Relaxed surfaces of Sr3B2O6 (R-3c)

Miller indices refer to the conventional cell with roughly a = 9.1 Å, c = 12.6 Å. A slab's termination, or an adsorbate's site, needn't be the most stable one. Unless it was free, the lattice is the bulk crystal's, which may come from another functional.

A (01-12) slab (12 B, 36 O and 18 Sr atoms), relaxed in r2SCAN:
66
Lattice="6.692 0 0 0 9.0546 0 0 0 29.396" pbc="T T F"
O 4.869 0.844 7.797
O 1.523 3.684 7.797
Sr 2.621 1.523 8.136
Sr 5.967 3.004 8.136
B 5.832 0.105 8.442
B 2.486 4.423 8.442
O 2.416 5.747 8.75
O 5.762 7.835 8.75
O 0.311 0.817 8.858
O 3.657 3.711 8.858
Sr 4.66 5.987 9.79
Sr 1.314 7.595 9.79
O 2.726 0.769 10.428
O 6.072 3.758 10.428
B 3.67 0.003 11.106
B 0.324 4.524 11.106
O 0.184 5.902 11.147
O 3.531 7.68 11.147
Sr 0.342 1.559 11.44
Sr 3.688 2.968 11.44
O 4.709 0.63 11.778
O 1.363 3.897 11.778
O 4.249 5.155 12.625
O 0.903 8.427 12.625
Sr 1.983 6.123 12.968
Sr 5.329 7.459 12.968
O 1.954 1.386 13.407
O 5.3 3.141 13.407
B 5.224 4.529 13.388
B 1.878 9.053 13.388
O 6.158 5.279 14.089
O 2.812 8.303 14.089
Sr 4.169 1.346 14.698
Sr 0.823 3.181 14.698
O 2.181 5.279 15.307
O 5.527 8.303 15.307
O 6.385 1.386 15.989
O 3.039 3.141 15.989
B 3.115 4.529 16.008
B 6.461 9.053 16.008
Sr 6.356 6.123 16.428
Sr 3.01 7.459 16.428
O 4.09 5.155 16.771
O 0.744 8.427 16.771
O 3.63 0.63 17.618
O 0.284 3.897 17.618
Sr 1.305 1.559 17.956
Sr 4.651 2.968 17.956
O 1.462 5.902 18.249
O 4.808 7.68 18.249
B 4.669 0.003 18.29
B 1.323 4.524 18.29
O 5.613 0.769 18.968
O 2.267 3.758 18.968
Sr 3.679 5.987 19.606
Sr 0.333 7.595 19.606
O 1.335 0.817 20.538
O 4.682 3.711 20.538
O 5.923 5.747 20.646
O 2.577 7.835 20.646
B 2.507 0.105 20.954
B 5.853 4.423 20.954
Sr 5.718 1.523 21.26
Sr 2.372 3.004 21.26
O 3.47 0.844 21.599
O 0.124 3.684 21.599

A (11-20) slab (12 B, 36 O and 18 Sr atoms), relaxed in r2SCAN:
66
Lattice="6.692 0 0 1.1328 9.791 0 0 0 27.6663" pbc="T T F"
Sr 0.967 0.714 7.884
Sr 2.945 4.181 7.884
O 1.409 6.149 7.97
O 3.636 8.537 7.97
Sr 5.869 7.343 8.124
O 3.311 1.804 8.473
O 0.601 3.092 8.473
O 5.273 0.28 8.604
O 5.331 4.616 8.604
B 4.281 1.088 9.172
B 6.324 3.808 9.172
B 1.462 6.08 9.326
B 3.583 8.607 9.326
O 2.404 5.251 9.973
O 2.641 9.435 9.973
O 7.231 6.771 10.121
O 4.507 7.916 10.121
O 4.226 1.171 10.583
Sr 1.956 2.448 10.643
O 6.379 3.724 10.583
Sr 4.701 5.579 10.923
Sr 7.036 9.108 10.923
Sr 1.362 5.639 12.251
Sr 3.683 9.047 12.251
O 0.841 1.174 12.439
Sr 5.302 2.448 12.449
O 3.072 3.721 12.439
O 3.871 6.716 13.092
O 1.174 7.971 13.092
O 5.778 5.252 13.209
O 5.959 9.435 13.209
B 0.898 1.13 13.827
B 3.014 3.766 13.827
B 4.81 6.025 13.84
B 6.927 8.661 13.84
O 1.866 0.356 14.457
O 2.047 4.539 14.457
O 6.651 1.82 14.574
O 3.954 3.075 14.574
O 4.753 6.07 15.227
Sr 2.523 7.343 15.218
O 6.984 8.617 15.227
Sr 4.142 0.744 15.415
Sr 6.463 4.152 15.415
Sr 0.789 0.683 16.743
Sr 3.124 4.212 16.743
Sr 5.869 7.343 17.023
O 1.446 6.067 17.084
O 3.599 8.62 17.084
O 3.318 1.875 17.546
O 0.594 3.021 17.546
O 5.184 0.356 17.693
O 5.421 4.54 17.693
B 4.242 1.184 18.34
B 6.362 3.711 18.34
B 1.501 5.983 18.494
B 3.544 8.703 18.494
O 2.493 5.175 19.063
O 2.552 9.511 19.063
O 7.223 6.699 19.194
O 4.514 7.987 19.194
Sr 1.956 2.448 19.542
O 4.189 1.254 19.696
O 6.416 3.642 19.696
Sr 4.879 5.61 19.782
Sr 6.858 9.077 19.782

A (0001) slab (12 B, 36 O and 18 Sr atoms), relaxed in r2SCAN:
66
Lattice="9.0546 0 0 -4.5273 7.8415 0 0 0 26.6538" pbc="T T F"
B 0 0 7.869
O 1.381 0.156 7.893
O 8.229 1.118 7.893
O 3.972 6.568 7.893
Sr 1.138 2.584 8.208
Sr -2.858 5.564 8.208
Sr 1.721 7.535 8.208
O -0.804 4.107 8.581
O 1.373 5.092 8.581
B 0 5.228 8.607
O -0.569 6.484 8.581
O 5.157 1.379 9.647
B 4.527 2.614 9.631
O 3.143 2.686 9.647
O 5.282 3.777 9.647
Sr 2.937 0.219 10.171
Sr 7.396 2.434 10.171
Sr 3.248 5.188 10.171
B 0 0 10.676
O 0.6 1.254 10.663
O -3.741 6.695 10.663
O 3.141 7.734 10.663
O -0.638 3.994 11.912
B 0 5.228 11.89
O 1.388 5.292 11.912
O -0.75 6.397 11.912
Sr 1.574 2.786 12.336
Sr -2.902 5.086 12.336
Sr 1.328 7.812 12.336
O 3.762 1.456 12.582
O 5.913 2.53 12.582
B 4.527 2.614 12.593
O 3.907 3.856 12.582
B 0 0 14.061
O 7.669 0.084 14.072
O 0.765 1.158 14.072
O 5.148 6.6 14.072
Sr -1.328 2.644 14.318
Sr 2.902 5.37 14.318
Sr -1.574 7.669 14.318
O 0.75 4.058 14.742
O -1.388 5.163 14.742
O 0.638 6.462 14.742
B 0 5.228 14.764
O 3.927 1.359 15.99
B 4.527 2.614 15.978
O 5.914 2.721 15.99
O 3.741 3.761 15.99
Sr 6.186 0.18 16.482
Sr 1.59 2.395 16.482
Sr 5.806 5.267 16.482
B 0 0 17.023
O -0.63 1.235 17.007
O 3.773 6.679 17.007
O -3.143 7.77 17.007
B 0 5.228 18.047
O 0.569 3.971 18.073
O -1.373 5.363 18.073
O 0.804 6.349 18.073
Sr 3.39 0.03 18.446
Sr 7.334 2.921 18.446
Sr 2.858 4.891 18.446
O 5.352 1.496 18.761
O 3.146 2.458 18.761
B 4.527 2.614 18.785
O 5.083 3.888 18.761

A (11-23) slab (16 B, 48 O and 24 Sr atoms), relaxed in r2SCAN with the first 34 atoms held:
88
Lattice="6.692 0 0 -0.5664 14.4373 0 0 0 27.749" pbc="T T F"
B 0.742 5.364 11.869
O 1.068 10.99 11.882
Sr 4.21 3.711 12.018
Sr -0.309 8.831 12.018
O 0.164 0.016 12.227
Sr 1.863 13.406 12.215
O 3.13 1.426 12.452
Sr 0.864 2.473 12.464
Sr 3.037 7.048 12.661
Sr 5.209 12.169 12.661
O 1.66 4.889 12.797
B 1.985 10.515 12.81
O 1.914 9.199 13.246
O 2.943 11.37 13.338
B 4.088 1.105 13.404
O 5.006 2.062 13.816
O 5.26 7.548 13.841
O 4.414 5.299 13.933
O 3.593 14.25 13.908
B 5.331 6.256 14.345
O 5.91 10.428 14.411
O 0.247 12.599 14.503
B 0.176 11.283 14.939
O 1.068 2.472 14.952
Sr 6.383 0.313 15.088
Sr 3.644 9.63 15.088
Sr 1.863 4.888 15.285
O 6.289 5.935 15.297
O 2.564 7.345 15.522
Sr 0.298 8.392 15.534
Sr 5.209 3.65 15.731
Sr 2.47 12.967 15.731
B 1.985 1.997 15.88
O 1.093 10.809 15.868
O 5.583 10.171 7.939
O 4.856 7.835 7.966
B 5.75 8.852 8.226
O 1.442 0.807 8.604
O -0.337 13.143 8.731
O 1.544 5.099 8.872
Sr 2.635 7.602 8.916
Sr 4.269 12.001 8.894
B 0.777 13.888 8.888
O 0.24 8.485 8.984
Sr 0.45 2.856 9.054
Sr 0.736 10.928 9.393
O 1.946 13.281 9.44
Sr 5.923 6.348 9.55
O 2.991 9.977 9.639
B 2.569 4.642 9.671
Sr 3.57 1.038 9.756
O 2.565 3.288 10.099
O 3.604 5.441 10.108
B 4.03 9.622 10.46
O 5.836 1.615 10.728
O 4.99 10.563 10.83
O 4.169 8.305 10.891
O 4.345 13.835 10.957
B 5.884 0.317 11.28
O 6.511 4.469 11.316
O 0.772 6.682 11.495
O 1.955 0.679 16.254
O 2.909 2.892 16.433
B 3.535 7.044 16.469
O 4.508 7.963 16.792
O 3.863 11.235 16.919
O 4.684 13.493 16.858
O 3.584 5.746 17.021
B 4.823 12.176 17.289
O 5.816 1.92 17.641
O 0.162 4.073 17.65
Sr 5.85 6.323 17.993
B 0.158 2.718 18.078
O 5.862 11.821 18.11
Sr 3.497 1.013 18.199
O 0.215 8.517 18.309
Sr 1.425 10.871 18.356
Sr 2.277 4.505 18.695
O 1.921 13.313 18.765
Sr -0.474 14.196 18.833
O 1.183 2.262 18.877
B 1.384 7.911 18.861
Sr 4.584 9.797 18.855
O 2.498 8.655 19.018
O 1.286 6.554 19.145
B 3.103 12.946 19.523
O 3.27 11.627 19.81
O 3.997 13.964 19.783
